Relaxed structures from a DFT study of Ti on Al's site at the antiphase boundary on (110) in IrAl (Pm-3m)

They can include metastable forms and reference structures, such as a clean host or a free molecule. Learned potentials proposed many of the starting structures, and made any amorphous part.

A guest at one site (Al65Ir66Ti), relaxed in r2SCAN:
132
Lattice="0 8.4674 0 -8.9811 0 0 -1.4968 0.7234 23.4705" pbc="T T T"
Ir -8.978 1.73 0.926
Ir -5.985 1.73 0.925
Ir -2.99 1.73 0.925
Al -7.481 3.846 0.935
Al -4.488 3.846 0.934
Al -1.494 3.846 0.935
Ir -8.978 5.964 0.926
Ir -5.984 5.964 0.925
Ir -2.99 5.964 0.925
Al -7.481 8.08 0.934
Al -4.488 8.08 0.934
Al -1.494 8.08 0.934
Ir -8.978 3.841 3.033
Ir -5.985 3.84 3.032
Ir -2.991 3.84 3.032
Ir -8.978 8.074 3.032
Ir -5.985 8.074 3.031
Ir -2.991 8.074 3.031
Al -7.482 1.722 3.055
Al -4.488 1.722 3.053
Al -1.494 1.722 3.055
Al -7.481 5.956 3.055
Al -4.488 5.955 3.054
Al -1.494 5.956 3.055
Ir -8.979 1.713 5.14
Ir -5.984 1.712 5.137
Ir -2.992 1.712 5.137
Ir -8.979 5.946 5.14
Ir -5.985 5.945 5.138
Ir -2.991 5.945 5.138
Al -7.482 3.828 5.177
Al -4.488 3.828 5.176
Al -1.494 3.828 5.176
Al -7.481 8.061 5.174
Al -4.488 8.061 5.171
Al -1.495 8.062 5.174
Ir -8.979 3.803 7.242
Ir -5.986 3.809 7.237
Ir -2.991 3.809 7.237
Ir -8.979 8.048 7.236
Ir -5.983 8.042 7.234
Ir -2.993 8.042 7.234
Al -7.476 1.696 7.31
Al -4.488 1.697 7.312
Al -1.5 1.696 7.309
Al -7.482 5.927 7.313
Al -4.488 5.928 7.308
Al -1.494 5.927 7.312
Ir -8.979 1.575 9.37
Ir -5.982 1.583 9.359
Ir -2.993 1.582 9.359
Al -7.476 3.743 9.442
Al -4.488 3.732 9.443
Al -1.5 3.743 9.442
Ir -8.979 5.816 9.357
Ir -5.978 5.815 9.359
Ir -2.997 5.814 9.358
Al -7.455 7.955 9.414
Al -4.488 7.97 9.446
Al -1.521 7.954 9.414
Ti -8.978 0.427 11.633
Al -5.975 0.455 11.652
Al -2.997 0.454 11.653
Ir -7.475 2.605 11.737
Ir -4.486 2.609 11.745
Ir -1.497 2.606 11.737
Al -8.976 4.681 11.652
Al -5.966 4.684 11.651
Al -3.006 4.685 11.65
Ir -7.475 6.835 11.743
Ir -4.486 6.844 11.747
Ir -1.496 6.834 11.745
Al -8.976 2.498 13.791
Al -5.979 2.497 13.793
Al -2.993 2.496 13.793
Al -8.976 6.725 13.798
Al -5.98 6.727 13.796
Al -2.992 6.727 13.797
Ir -7.475 4.616 13.856
Ir -4.486 4.615 13.868
Ir -1.497 4.615 13.856
Ir -4.486 8.85 13.871
Ir -7.473 8.851 13.869
Ir -1.499 8.851 13.869
Al -8.976 4.597 15.922
Al -5.986 4.597 15.927
Al -2.986 4.597 15.927
Al -8.976 8.83 15.928
Al -5.978 8.831 15.937
Al -2.994 8.831 15.937
Ir -7.479 2.48 15.963
Ir -4.486 2.481 15.968
Ir -1.493 2.48 15.963
Ir -7.478 6.714 15.966
Ir -4.486 6.711 15.968
Ir -1.493 6.714 15.966
Al -8.977 2.471 18.048
Al -5.984 2.472 18.05
Al -2.988 2.472 18.05
Al -8.977 6.703 18.049
Ir -7.48 4.586 18.07
Ir -4.486 4.586 18.071
Ir -1.492 4.586 18.071
Al -5.984 6.703 18.051
Al -2.988 6.703 18.051
Ir -7.48 8.821 18.072
Ir -4.486 8.82 18.074
Ir -1.492 8.821 18.072
Ir -7.48 2.464 20.177
Ir -4.486 2.463 20.178
Ir -1.492 2.464 20.178
Al -8.977 4.58 20.169
Al -5.983 4.581 20.169
Al -2.99 4.581 20.169
Ir -7.48 6.697 20.178
Ir -4.486 6.697 20.178
Ir -1.492 6.697 20.178
Al -8.977 8.815 20.17
Al -5.984 8.815 20.171
Al -2.989 8.815 20.171
Al -8.977 2.459 22.287
Al -5.984 2.459 22.287
Al -2.99 2.459 22.287
Ir -7.481 4.575 22.287
Ir -4.487 4.575 22.287
Ir -1.493 4.576 22.287
Al -8.977 6.692 22.287
Al -5.984 6.692 22.287
Al -2.99 6.692 22.287
Ir -7.481 8.809 22.287
Ir -4.487 8.809 22.287
Ir -1.493 8.809 22.287

A guest at one site (Al65Ir66Ti), relaxed in r2SCAN:
132
Lattice="0 8.4674 0 -8.9811 0 0 -1.4968 0.7234 23.4705" pbc="T T T"
Ir -8.978 1.73 0.927
Ir -5.984 1.73 0.927
Ir -2.991 1.73 0.927
Al -7.481 3.847 0.936
Al -4.488 3.847 0.936
Al -1.494 3.847 0.936
Ir -8.978 5.964 0.927
Ir -5.985 5.964 0.927
Ir -2.991 5.964 0.927
Al -7.481 8.08 0.936
Al -4.488 8.08 0.936
Al -1.494 8.08 0.936
Ir -8.978 3.843 3.033
Ir -5.985 3.842 3.032
Ir -2.991 3.842 3.032
Ir -8.978 8.076 3.034
Ir -5.985 8.076 3.033
Ir -2.991 8.076 3.033
Al -7.482 1.725 3.056
Al -4.488 1.725 3.056
Al -1.494 1.725 3.057
Al -7.482 5.958 3.057
Al -4.488 5.959 3.056
Al -1.494 5.958 3.057
Ir -8.979 1.717 5.14
Ir -5.986 1.716 5.138
Ir -2.991 1.716 5.138
Ir -2.991 5.95 5.138
Ir -8.979 5.95 5.141
Ir -5.985 5.95 5.138
Al -7.482 3.833 5.178
Al -4.488 3.833 5.175
Al -1.494 3.833 5.178
Al -7.482 8.066 5.178
Al -4.488 8.066 5.176
Al -1.494 8.066 5.178
Ir -8.979 3.815 7.24
Ir -5.985 3.816 7.235
Ir -2.992 3.815 7.236
Ir -8.979 8.049 7.241
Ir -5.985 8.048 7.236
Ir -2.991 8.047 7.236
Al -7.481 1.702 7.315
Al -4.488 1.704 7.303
Al -1.495 1.701 7.315
Al -7.482 5.937 7.315
Al -4.488 5.936 7.31
Al -1.494 5.937 7.315
Ir -8.98 1.589 9.36
Ir -5.977 1.588 9.353
Ir -3 1.588 9.352
Al -7.477 3.744 9.436
Al -4.489 3.741 9.441
Al -1.498 3.743 9.435
Ir -8.978 5.82 9.366
Ir -5.983 5.822 9.357
Ir -2.992 5.821 9.358
Al -7.478 7.977 9.442
Al -4.488 7.973 9.438
Al -1.498 7.976 9.443
Al -8.976 0.436 11.637
Al -5.976 0.447 11.64
Al -2.995 0.447 11.64
Al -8.976 4.686 11.646
Al -5.977 4.689 11.643
Al -2.994 4.688 11.644
Ir -7.461 2.602 11.727
Ir -4.487 2.607 11.741
Ir -1.506 2.602 11.725
Ir -7.472 6.84 11.742
Ir -4.486 6.842 11.736
Ir -1.499 6.838 11.742
Ti -8.976 2.496 13.764
Al -5.974 2.486 13.794
Al -2.998 2.486 13.792
Al -8.976 6.721 13.783
Al -5.969 6.723 13.787
Al -3.003 6.723 13.786
Ir -7.467 4.619 13.856
Ir -4.486 4.612 13.865
Ir -1.505 4.619 13.856
Ir -7.473 8.836 13.855
Ir -4.485 8.841 13.864
Ir -1.498 8.835 13.855
Al -8.976 4.591 15.928
Al -5.981 4.593 15.931
Al -2.991 4.592 15.931
Al -8.976 8.823 15.928
Al -5.982 8.822 15.929
Al -2.99 8.822 15.929
Ir -7.467 2.472 15.974
Ir -4.486 2.473 15.972
Ir -1.505 2.472 15.973
Ir -7.477 6.707 15.96
Ir -4.486 6.707 15.969
Ir -1.494 6.707 15.96
Al -8.976 6.699 18.048
Al -8.977 2.465 18.051
Al -5.979 2.465 18.06
Al -2.993 2.465 18.06
Ir -7.479 4.582 18.073
Ir -4.486 4.583 18.075
Ir -1.493 4.582 18.073
Al -5.986 6.699 18.05
Al -2.986 6.699 18.051
Ir -7.479 8.815 18.073
Ir -4.486 8.813 18.074
Ir -1.493 8.814 18.073
Ir -7.48 2.46 20.181
Ir -4.486 2.46 20.181
Ir -1.492 2.46 20.181
Al -8.977 4.578 20.171
Al -5.984 4.578 20.172
Al -2.989 4.578 20.172
Ir -7.481 6.694 20.179
Ir -4.487 6.694 20.178
Ir -1.492 6.694 20.179
Al -8.977 8.81 20.171
Al -5.984 8.81 20.172
Al -2.989 8.81 20.172
Al -8.977 2.457 22.29
Al -5.985 2.457 22.29
Al -2.99 2.457 22.29
Ir -7.481 4.574 22.288
Ir -4.487 4.574 22.288
Ir -1.493 4.574 22.289
Al -8.978 6.691 22.289
Al -5.984 6.691 22.289
Al -2.99 6.691 22.289
Ir -7.481 8.807 22.289
Ir -4.487 8.807 22.288
Ir -1.493 8.807 22.289

A guest at one site (Al65Ir66Ti), relaxed in r2SCAN:
132
Lattice="0 8.4674 0 -8.9811 0 0 -1.4968 0.7234 23.4705" pbc="T T T"
Ir -8.978 1.731 0.929
Ir -5.985 1.731 0.929
Ir -2.991 1.73 0.929
Al -7.481 3.846 0.938
Al -4.488 3.847 0.938
Al -1.494 3.847 0.938
Ir -8.978 5.964 0.929
Ir -5.985 5.964 0.929
Ir -2.991 5.964 0.929
Al -7.481 8.08 0.939
Al -4.488 8.08 0.94
Al -1.493 8.08 0.94
Ir -8.979 3.843 3.035
Ir -5.985 3.843 3.035
Ir -2.991 3.843 3.035
Ir -8.979 8.077 3.035
Ir -5.985 8.076 3.035
Ir -2.991 8.076 3.035
Al -7.482 1.725 3.058
Al -4.488 1.725 3.058
Al -1.494 1.725 3.058
Al -7.482 5.958 3.059
Al -4.488 5.958 3.059
Al -1.494 5.959 3.059
Ir -8.979 1.718 5.14
Ir -5.986 1.717 5.14
Ir -2.991 1.717 5.14
Ir -8.979 5.951 5.141
Ir -5.986 5.951 5.141
Ir -2.991 5.951 5.141
Al -7.482 3.833 5.18
Al -4.488 3.833 5.18
Al -1.495 3.833 5.18
Al -7.482 8.067 5.179
Al -4.489 8.067 5.179
Al -1.495 8.067 5.179
Ir -8.979 3.817 7.241
Ir -5.986 3.816 7.239
Ir -2.991 3.816 7.239
Ir -8.979 8.049 7.239
Ir -5.986 8.049 7.238
Ir -2.991 8.049 7.238
Al -7.482 1.704 7.312
Al -4.488 1.704 7.311
Al -1.495 1.704 7.313
Al -7.483 5.937 7.315
Al -4.488 5.937 7.313
Al -1.494 5.937 7.316
Ir -8.979 1.588 9.357
Ir -5.984 1.59 9.354
Ir -2.992 1.589 9.355
Al -7.482 3.742 9.446
Al -4.488 3.743 9.442
Al -1.494 3.742 9.446
Ir -8.979 5.822 9.365
Ir -5.985 5.821 9.359
Ir -2.991 5.821 9.36
Al -7.481 7.977 9.441
Al -4.488 7.975 9.437
Al -1.495 7.977 9.441
Al -8.976 0.452 11.638
Al -5.975 0.454 11.632
Al -2.996 0.453 11.633
Al -8.976 4.684 11.649
Al -5.986 4.686 11.645
Al -2.985 4.685 11.645
Ir -7.479 2.607 11.737
Ir -4.486 2.61 11.732
Ir -1.492 2.606 11.737
Ir -7.474 6.847 11.734
Ir -4.486 6.842 11.733
Ir -1.495 6.846 11.734
Al -8.976 2.495 13.774
Al -5.978 2.49 13.776
Al -2.993 2.49 13.776
Al -8.976 6.712 13.771
Al -5.977 6.717 13.778
Al -2.994 6.717 13.777
Ir -7.468 8.84 13.849
Ir -1.502 8.839 13.848
Ir -7.474 4.611 13.862
Ir -4.485 4.61 13.855
Ir -1.496 4.61 13.861
Ir -4.485 8.842 13.856
Al -8.976 4.589 15.922
Al -5.97 4.59 15.922
Al -3.001 4.59 15.922
Ti -8.976 8.825 15.914
Al -5.973 8.824 15.924
Al -2.998 8.823 15.924
Ir -7.469 2.48 15.959
Ir -4.486 2.475 15.963
Ir -1.503 2.48 15.958
Ir -7.471 6.698 15.959
Ir -4.485 6.704 15.963
Ir -1.499 6.698 15.959
Al -8.976 2.468 18.054
Al -5.98 2.466 18.053
Al -2.992 2.465 18.053
Ir -7.477 4.58 18.068
Ir -4.486 4.58 18.075
Ir -1.495 4.58 18.068
Al -8.976 6.692 18.054
Al -5.98 6.695 18.053
Al -2.991 6.695 18.053
Ir -7.469 8.813 18.081
Ir -4.486 8.813 18.077
Ir -1.502 8.813 18.081
Ir -7.479 2.458 20.181
Ir -4.486 2.46 20.182
Ir -1.494 2.459 20.181
Al -8.977 4.576 20.171
Al -5.986 4.576 20.173
Al -2.987 4.576 20.173
Ir -7.479 6.692 20.181
Ir -4.486 6.69 20.182
Ir -1.494 6.692 20.181
Al -8.977 8.809 20.176
Al -5.978 8.81 20.183
Al -2.994 8.809 20.183
Al -8.978 2.456 22.291
Al -5.985 2.457 22.292
Al -2.99 2.457 22.292
Ir -7.481 4.573 22.29
Ir -4.487 4.573 22.289
Ir -1.493 4.573 22.29
Al -8.978 6.689 22.291
Al -5.985 6.689 22.292
Al -2.99 6.689 22.292
Ir -7.481 8.807 22.292
Ir -4.487 8.807 22.293
Ir -1.493 8.807 22.292

A guest at one site (Al65Ir66Ti), relaxed in r2SCAN:
132
Lattice="0 8.4674 0 -8.9811 0 0 -1.4968 0.7234 23.4705" pbc="T T T"
Ir -8.979 1.73 0.932
Ir -5.983 1.729 0.932
Ir -2.991 1.732 0.934
Al -7.481 3.846 0.939
Al -4.49 3.846 0.942
Al -1.492 3.846 0.942
Ir -8.98 5.964 0.933
Ir -5.983 5.964 0.933
Ir -2.991 5.962 0.934
Al -7.482 8.08 0.946
Al -4.483 8.08 0.951
Al -1.499 8.08 0.951
Ir -8.979 3.843 3.038
Ir -5.986 3.842 3.038
Ir -2.992 3.842 3.038
Ir -8.979 8.076 3.041
Ir -5.985 8.076 3.041
Ir -2.991 8.076 3.041
Al -7.482 1.725 3.062
Al -4.489 1.726 3.063
Al -1.494 1.726 3.064
Al -7.482 5.958 3.062
Al -4.489 5.957 3.064
Al -1.494 5.957 3.064
Ir -8.979 1.717 5.144
Ir -5.986 1.717 5.144
Ir -2.992 1.717 5.144
Ir -8.979 5.95 5.145
Ir -5.986 5.95 5.144
Ir -2.992 5.951 5.145
Al -7.482 3.833 5.183
Al -4.489 3.833 5.183
Al -1.495 3.833 5.183
Al -7.482 8.066 5.185
Al -4.489 8.066 5.185
Al -1.494 8.066 5.185
Ir -8.98 3.815 7.243
Ir -5.986 3.815 7.243
Ir -2.992 3.815 7.243
Ir -8.979 8.049 7.243
Ir -5.986 8.049 7.243
Ir -2.992 8.049 7.243
Al -7.482 1.703 7.318
Al -4.488 1.704 7.318
Al -1.495 1.703 7.318
Al -7.482 5.937 7.318
Al -4.488 5.937 7.318
Al -1.495 5.937 7.318
Ir -8.979 1.586 9.363
Ir -5.985 1.587 9.362
Ir -2.991 1.586 9.362
Al -7.482 3.742 9.447
Al -4.488 3.742 9.447
Al -1.495 3.742 9.447
Ir -8.979 5.82 9.362
Ir -5.985 5.82 9.362
Ir -2.991 5.82 9.362
Al -7.482 7.975 9.447
Al -4.488 7.975 9.446
Al -1.495 7.975 9.448
Al -8.976 0.45 11.648
Al -5.983 0.451 11.647
Al -2.988 0.45 11.647
Al -8.977 4.685 11.65
Al -5.982 4.684 11.649
Al -2.99 4.684 11.649
Ir -7.48 2.607 11.736
Ir -4.486 2.606 11.735
Ir -1.492 2.607 11.736
Ir -7.479 6.84 11.736
Ir -4.486 6.84 11.734
Ir -1.491 6.839 11.736
Al -8.976 2.489 13.78
Al -5.983 2.49 13.779
Al -2.988 2.489 13.778
Al -8.976 6.721 13.78
Al -5.982 6.721 13.778
Al -2.988 6.721 13.778
Ir -7.478 4.61 13.857
Ir -4.485 4.61 13.856
Ir -1.491 4.61 13.856
Ir -7.479 8.844 13.854
Ir -4.485 8.844 13.851
Ir -1.491 8.844 13.853
Al -8.976 4.592 15.917
Al -5.984 4.592 15.915
Al -2.986 4.592 15.915
Al -8.976 8.826 15.91
Al -5.976 8.826 15.905
Al -2.994 8.826 15.905
Ir -7.478 2.474 15.955
Ir -4.485 2.476 15.953
Ir -1.493 2.474 15.955
Ir -7.477 6.708 15.955
Ir -4.485 6.706 15.953
Ir -1.493 6.709 15.955
Al -8.976 2.473 18.034
Al -5.978 2.468 18.036
Al -2.993 2.467 18.037
Al -8.976 6.691 18.034
Al -5.978 6.696 18.037
Al -2.993 6.696 18.037
Ir -7.476 4.581 18.066
Ir -4.485 4.581 18.061
Ir -1.495 4.581 18.066
Ir -7.47 8.815 18.054
Ir -4.486 8.815 18.06
Ir -1.501 8.814 18.054
Ir -7.47 2.467 20.175
Ir -4.486 2.462 20.176
Ir -1.503 2.467 20.174
Al -8.977 4.576 20.167
Al -5.972 4.577 20.167
Al -3 4.577 20.167
Ir -7.47 6.685 20.175
Ir -4.486 6.69 20.176
Ir -1.501 6.685 20.175
Ti -8.977 8.811 20.164
Al -5.972 8.81 20.168
Al -3 8.81 20.168
Al -8.978 2.463 22.296
Al -5.98 2.458 22.295
Al -2.994 2.458 22.295
Ir -7.477 4.573 22.288
Ir -4.487 4.573 22.293
Ir -1.497 4.573 22.288
Al -8.978 6.683 22.297
Al -5.98 6.687 22.295
Al -2.993 6.687 22.295
Ir -7.471 8.806 22.299
Ir -4.487 8.807 22.295
Ir -1.502 8.806 22.299

A guest at one site (Al65Ir66Ti), relaxed in r2SCAN:
132
Lattice="0 8.4674 0 -8.9811 0 0 -1.4968 0.7234 23.4705" pbc="T T T"
Ir -8.987 1.73 0.94
Ir -5.975 1.73 0.94
Ir -2.991 1.731 0.935
Al -4.484 3.849 0.943
Al -1.498 3.849 0.943
Al -7.481 3.854 0.946
Ir -8.981 5.964 0.929
Ir -5.981 5.964 0.929
Ir -2.991 5.964 0.934
Al -7.481 8.073 0.946
Al -4.484 8.078 0.943
Al -1.498 8.078 0.943
Ir -8.98 3.842 3.04
Ir -5.984 3.842 3.04
Ir -2.991 3.844 3.041
Ir -8.98 8.077 3.04
Ir -5.984 8.077 3.04
Ir -2.991 8.075 3.041
Al -7.482 1.725 3.069
Al -4.483 1.725 3.074
Al -1.5 1.725 3.073
Al -7.482 5.958 3.062
Al -4.49 5.959 3.064
Al -1.493 5.959 3.064
Ir -8.979 1.716 5.148
Ir -5.985 1.716 5.148
Ir -2.992 1.717 5.149
Ir -8.979 5.95 5.145
Ir -5.986 5.95 5.145
Ir -2.992 5.95 5.145
Al -7.482 3.833 5.185
Al -4.489 3.834 5.187
Al -1.494 3.834 5.187
Al -7.482 8.066 5.185
Al -4.489 8.065 5.187
Al -1.494 8.065 5.187
Ir -8.979 3.815 7.245
Ir -5.986 3.815 7.245
Ir -2.992 3.815 7.245
Ir -8.979 8.048 7.245
Ir -5.986 8.048 7.245
Ir -2.992 8.049 7.245
Al -7.482 1.703 7.322
Al -4.489 1.703 7.322
Al -1.494 1.703 7.322
Al -7.482 5.936 7.32
Al -4.488 5.937 7.32
Al -1.495 5.936 7.319
Ir -8.979 1.585 9.365
Ir -5.985 1.585 9.364
Ir -2.991 1.585 9.365
Al -7.481 3.741 9.449
Al -4.488 3.742 9.45
Ir -8.979 5.819 9.363
Ir -5.985 5.82 9.364
Ir -2.99 5.819 9.364
Al -1.495 3.741 9.45
Al -7.482 7.974 9.45
Al -4.488 7.974 9.45
Al -1.495 7.975 9.45
Al -8.977 0.449 11.652
Al -5.982 0.45 11.652
Al -2.989 0.449 11.652
Ir -7.48 2.605 11.737
Ir -4.486 2.605 11.736
Ir -1.492 2.605 11.737
Al -8.977 4.684 11.651
Al -5.982 4.683 11.651
Al -2.989 4.684 11.651
Ir -7.479 6.839 11.738
Ir -4.487 6.839 11.738
Ir -1.492 6.838 11.737
Al -8.976 2.488 13.78
Al -5.983 2.488 13.779
Al -2.988 2.488 13.78
Al -8.976 6.722 13.782
Al -5.982 6.722 13.782
Al -2.989 6.721 13.781
Ir -7.479 4.61 13.857
Ir -4.485 4.609 13.857
Ir -1.491 4.61 13.857
Ir -7.479 8.843 13.857
Ir -4.485 8.843 13.856
Ir -1.491 8.843 13.857
Al -8.976 4.592 15.916
Al -5.983 4.593 15.915
Al -2.988 4.593 15.915
Al -8.976 8.825 15.916
Al -5.983 8.824 15.915
Al -2.988 8.824 15.915
Ir -7.479 2.474 15.954
Ir -4.485 2.474 15.952
Ir -1.492 2.474 15.954
Ir -7.479 6.708 15.957
Ir -4.485 6.708 15.956
Ir -1.491 6.708 15.956
Al -8.976 2.466 18.033
Al -5.977 2.466 18.029
Al -2.994 2.466 18.028
Al -8.976 6.7 18.04
Al -5.984 6.699 18.038
Al -2.987 6.699 18.038
Ir -7.478 4.581 18.061
Ir -4.486 4.583 18.06
Ir -1.493 4.581 18.061
Ir -7.478 8.816 18.062
Ir -4.486 8.814 18.06
Ir -1.493 8.816 18.062
Ir -7.471 2.46 20.162
Ir -4.486 2.46 20.167
Ir -1.502 2.46 20.162
Al -8.977 4.585 20.156
Al -5.979 4.58 20.158
Al -2.993 4.58 20.158
Ir -7.477 6.694 20.173
Ir -4.486 6.694 20.168
Ir -1.496 6.694 20.173
Al -8.977 8.804 20.156
Al -5.979 8.809 20.158
Al -2.993 8.808 20.158
Ti -8.977 2.457 22.286
Al -5.973 2.457 22.286
Al -3.001 2.457 22.286
Ir -7.471 4.582 22.286
Ir -4.487 4.577 22.286
Ir -1.503 4.582 22.286
Al -8.977 6.691 22.286
Al -5.973 6.691 22.286
Al -3.001 6.691 22.286
Ir -7.47 8.799 22.287
Ir -4.487 8.804 22.286
Ir -1.503 8.799 22.286
